Relaxed crystal structures

ScMg2Si2 (P63/mmc), relaxed in r2SCAN:
{"group": "P6_3/mmc", "cell": {"a": 4.302, "c": 15.292}, "sites": [["Sc", "2c", "1/3", "2/3", 0.25], ["Mg", "4e", 0, 0, 0.103], ["Si", "4f", "1/3", "2/3", 0.6691]]}

ScMg2Si2 (P-3m1), relaxed in r2SCAN:
{"group": "P-3m1", "cell": {"a": 4.298, "c": 6.476}, "sites": [["Sc", "1a", 0, 0, 0], ["Mg", "2d", "1/3", "2/3", 0.6486], ["Si", "2d", "1/3", "2/3", 0.2106]]}

ScMg2Si2 (P63/mmc), relaxed in r2SCAN:
{"group": "P6_3/mmc", "cell": {"a": 4.33, "c": 25.84}, "sites": [["Sc", "2a", 0, 0, 0], ["Sc", "2b", 0, 0, 0.25], ["Si", "4f", "1/3", "2/3", 0.0566], ["Mg", "4f", "2/3", "1/3", 0.0845], ["Mg", "4f", "1/3", "2/3", 0.1617], ["Si", "4f", "2/3", "1/3", 0.202]]}

ScMg2Si2 (C2/m), relaxed in r2SCAN:
{"group": "C2/m", "cell": {"a": 9.211, "b": 4.241, "c": 10.983, "beta": 105.01}, "sites": [["Sc", "4i", 0.1568, 0, 0.087], ["Si", "4i", 0.4429, 0, 0.0816], ["Si", "4i", 0.2822, 0, 0.3389], ["Mg", "4i", 0.9035, 0, 0.2419], ["Mg", "4i", 0.6355, 0, 0.4079]]}

ScMg2Si2 (P21/c), relaxed in r2SCAN:
{"group": "P2_1/c", "cell": {"a": 49.555, "b": 4.269, "c": 7.527, "beta": 95.87}, "sites": [["Sc", "4e", 0.0224, 0.2496, 0.14], ["Sc", "4e", 0.0762, 0.2494, 0.9263], ["Sc", "4e", 0.1214, 0.749, 0.2068], ["Sc", "4e", 0.1748, 0.7761, -0.0074], ["Si", "4e", 0.0333, 0.75, 0.8974], ["Si", "4e", 0.0655, 0.75, 0.1692], ["Si", "4e", 0.132, 0.2556, 0.9631], ["Si", "4e", 0.1638, 0.2447, 0.2352], ["Si", "4e", 0.2345, -0.0442, 0.9838], ["Si", "4e", 0.3113, 0.0092, 0.7054], ["Si", "4e", 0.3867, -0.0024, 0.4234], ["Si", "4e", 0.4623, 0.0008, 0.1412], ["Mg", "4e", 0.2173, 0.0598, 0.2985], ["Mg", "4e", 0.2556, 0.0134, 0.6658], ["Mg", "4e", 0.2917, -0.0138, 0.0244], ["Mg", "4e", 0.3305, -0.0036, 0.3861], ["Mg", "4e", 0.3676, 0.0033, 0.7428], ["Mg", "4e", 0.406, 0.0009, 0.104], ["Mg", "4e", 0.443, -0.0009, 0.4605], ["Mg", "4e", 0.4815, -0.0005, 0.8218]]}

ScMg2Si2 (Pmc21), relaxed in r2SCAN:
{"group": "Pmc2_1", "cell": {"a": 4.033, "b": 6.801, "c": 6.862}, "sites": [["Sc", "2b", 0.5, 0.4194, 0.68], ["Mg", "2b", 0.5, 0.071, 0.3304], ["Mg", "2a", 0, 0.2479, 0.01], ["Si", "2a", 0, 0.6219, 0.888], ["Si", "2a", 0, 0.8661, 0.1321]]}

ScMg2Si2 (P21/c), relaxed in r2SCAN:
{"group": "P2_1/c", "cell": {"a": 16.912, "b": 6.964, "c": 6.69, "beta": 95.12}, "sites": [["Sc", "4e", 0.0764, 0.8217, 1.0078], ["Sc", "4e", 0.1051, 0.3201, 0.8565], ["Mg", "4e", 0.2064, -0.004, 0.7038], ["Mg", "4e", 0.3227, 0.8142, 0.0428], ["Mg", "4e", 0.3212, 0.314, 0.9097], ["Mg", "4e", 0.5006, 0.2527, 0.0153], ["Si", "4e", 0.0267, 0.0349, 0.6715], ["Si", "4e", 0.2118, 0.1085, 0.0854], ["Si", "4e", 0.2045, 0.631, 0.8272], ["Si", "4e", 0.4074, 0.0013, 0.7339]]}

ScMg2Si2 (P21/m), relaxed in r2SCAN:
{"group": "P2_1/m", "cell": {"a": 50.171, "b": 4.258, "c": 7.534, "beta": 100.2}, "sites": [["Sc", "2e", 0.0224, 0.25, 0.1518], ["Sc", "2e", 0.0225, 0.25, 0.6513], ["Sc", "2e", 0.0761, 0.25, 0.9655], ["Sc", "2e", 0.0764, 0.25, 0.4647], ["Sc", "2e", 0.121, 0.75, 0.2688], ["Sc", "2e", 0.1211, 0.75, 0.7668], ["Sc", "2e", 0.1747, 0.75, 0.0776], ["Sc", "2e", 0.1742, 0.75, 0.5885], ["Si", "2e", 0.0333, 0.75, 0.9144], ["Si", "2e", 0.0333, 0.75, 0.4144], ["Si", "2e", 0.0653, 0.75, 0.2021], ["Si", "2e", 0.0655, 0.75, 0.7023], ["Si", "2e", 0.132, 0.25, 0.0368], ["Si", "2e", 0.1324, 0.25, 0.5265], ["Si", "2e", 0.1661, 0.25, 0.3186], ["Si", "2e", 0.1623, 0.25, 0.8191], ["Si", "2e", 0.2345, 0.75, 0.0957], ["Si", "2e", 0.2355, 0.25, 0.6036], ["Si", "2e", 0.3118, 0.75, 0.861], ["Si", "2e", 0.3112, 0.25, 0.3591], ["Si", "2e", 0.3867, 0.75, 0.6157], ["Si", "2e", 0.3871, 0.25, 0.1166], ["Si", "2e", 0.4623, 0.75, 0.3722], ["Si", "2e", 0.4623, 0.25, 0.8719], ["Mg", "2e", 0.221, 0.75, 0.4079], ["Mg", "2e", 0.2161, 0.25, 0.9076], ["Mg", "2e", 0.2556, 0.75, 0.7934], ["Mg", "2e", 0.2555, 0.25, 0.289], ["Mg", "2e", 0.2921, 0.75, 0.1676], ["Mg", "2e", 0.2919, 0.25, 0.6707], ["Mg", "2e", 0.3304, 0.75, 0.5506], ["Mg", "2e", 0.3309, 0.25, 0.0505], ["Mg", "2e", 0.3677, 0.75, 0.9261], ["Mg", "2e", 0.3676, 0.25, 0.4248], ["Mg", "2e", 0.4062, 0.75, 0.3069], ["Mg", "2e", 0.406, 0.25, 0.8065], ["Mg", "2e", 0.443, 0.75, 0.6813], ["Mg", "2e", 0.4431, 0.25, 0.1816], ["Mg", "2e", 0.4815, 0.75, 0.0627], ["Mg", "2e", 0.4815, 0.25, 0.5626]]}

ScMg2Si2 (P21/c), relaxed in r2SCAN:
{"group": "P2_1/c", "cell": {"a": 24.804, "b": 4.263, "c": 7.536, "beta": 95.99}, "sites": [["Sc", "4e", 0.0453, 0.7494, 0.1402], ["Sc", "4e", 0.152, 0.7759, 0.9266], ["Si", "4e", 0.0664, 0.2556, 0.8966], ["Si", "4e", 0.1299, 0.245, 0.169], ["Si", "4e", 0.2711, 0.9556, 0.918], ["Si", "4e", 0.4246, 0.0113, 0.6404], ["Mg", "4e", 0.2368, 0.0599, 0.2324], ["Mg", "4e", 0.3134, 0.0142, 0.6003], ["Mg", "4e", 0.3853, 0.9855, 0.959], ["Mg", "4e", 0.4629, 0.9933, 0.3215]]}

ScMg2Si2 (P42/mnm), relaxed in r2SCAN:
{"group": "P4_2/mnm", "cell": {"a": 6.818, "c": 8.117}, "sites": [["Sc", "4f", 0.1718, 0.1718, 0], ["Mg", "4g", 0.3215, 0.6785, 0], ["Mg", "4d", 0, 0.5, 0.25], ["Si", "8j", 0.3782, 0.3782, 0.2464]]}

ScMg2Si2 (P4/mbm), relaxed in r2SCAN:
{"group": "P4/mbm", "cell": {"a": 6.95, "c": 4.045}, "sites": [["Sc", "2a", 0, 0, 0], ["Mg", "4h", 0.1788, 0.6788, 0.5], ["Si", "4g", 0.3803, 0.8803, 0]]}

ScMg2Si2 (P-1), relaxed in r2SCAN:
{"group": "P-1", "cell": {"a": 6.454, "b": 6.398, "c": 39.946, "alpha": 91.14, "beta": 91.4, "gamma": 95.13}, "sites": [["Sc", "2i", 0.0403, 0.7668, 0.0113], ["Sc", "2i", 0.5782, 0.8509, 0.0337], ["Sc", "2i", 0.6601, 0.3881, 0.0563], ["Sc", "2i", 0.2003, 0.4762, 0.0761], ["Sc", "2i", 0.2901, 1.0131, 0.0971], ["Sc", "2i", 0.8248, 0.0998, 0.1187], ["Sc", "2i", 0.9, 0.6328, 0.1445], ["Sc", "2i", 0.4115, 0.7012, 0.174], ["Si", "2i", 0.3251, 0.4884, 0.0107], ["Si", "2i", 0.2984, 0.1356, 0.0325], ["Si", "2i", 0.9453, 0.1074, 0.0542], ["Si", "2i", 0.9158, 0.7541, 0.0775], ["Si", "2i", 0.5695, 0.7306, 0.1019], ["Si", "2i", 0.5375, 0.3833, 0.1244], ["Si", "2i", 0.1727, 0.3415, 0.14], ["Si", "2i", 0.1414, 0.9809, 0.1588], ["Si", "2i", 0.6849, 0.9455, 0.2203], ["Si", "2i", 0.2238, 0.467, 0.2252], ["Si", "2i", 0.2128, 0.9697, 0.3024], ["Si", "2i", 0.723, 0.4741, 0.3012], ["Si", "2i", 0.7295, 0.9835, 0.3811], ["Si", "2i", 0.2317, 0.4833, 0.3814], ["Si", "2i", 0.2433, 0.9944, 0.4604], ["Si", "2i", 0.7438, 0.4945, 0.4603], ["Mg", "2i", 0.454, 0.2097, 0.1881], ["Mg", "2i", 0.9311, 0.2375, 0.1933], ["Mg", "2i", 0.4607, 0.7219, 0.264], ["Mg", "2i", 0.9631, 0.2112, 0.2649], ["Mg", "2i", 0.4598, 0.214, 0.2634], ["Mg", "2i", 0.9633, 0.7167, 0.2566], ["Mg", "2i", 0.4727, 0.7276, 0.3414], ["Mg", "2i", 0.9757, 0.228, 0.3418], ["Mg", "2i", 0.4744, 0.2293, 0.3418], ["Mg", "2i", 0.9736, 0.726, 0.3416], ["Mg", "2i", 0.4873, 0.7395, 0.4214], ["Mg", "2i", 0.9869, 0.2387, 0.4214], ["Mg", "2i", 0.4866, 0.2388, 0.4203], ["Mg", "2i", 0.9873, 0.739, 0.4202], ["Mg", "2i", 0.4998, 0.7498, 0.4996], ["Mg", "2i", -0.0001, 0.7499, 0.5004]]}

ScMg2Si2 (Cmmm), relaxed in r2SCAN:
{"group": "Cmmm", "cell": {"a": 9.632, "b": 9.786, "c": 3.973}, "sites": [["Sc", "4g", 0.1753, 0, 0], ["Mg", "4f", 0.25, 0.25, 0.5], ["Mg", "4i", 0, 0.3228, 0], ["Si", "4h", 0.3789, 0, 0.5], ["Si", "4j", 0, 0.1185, 0.5]]}
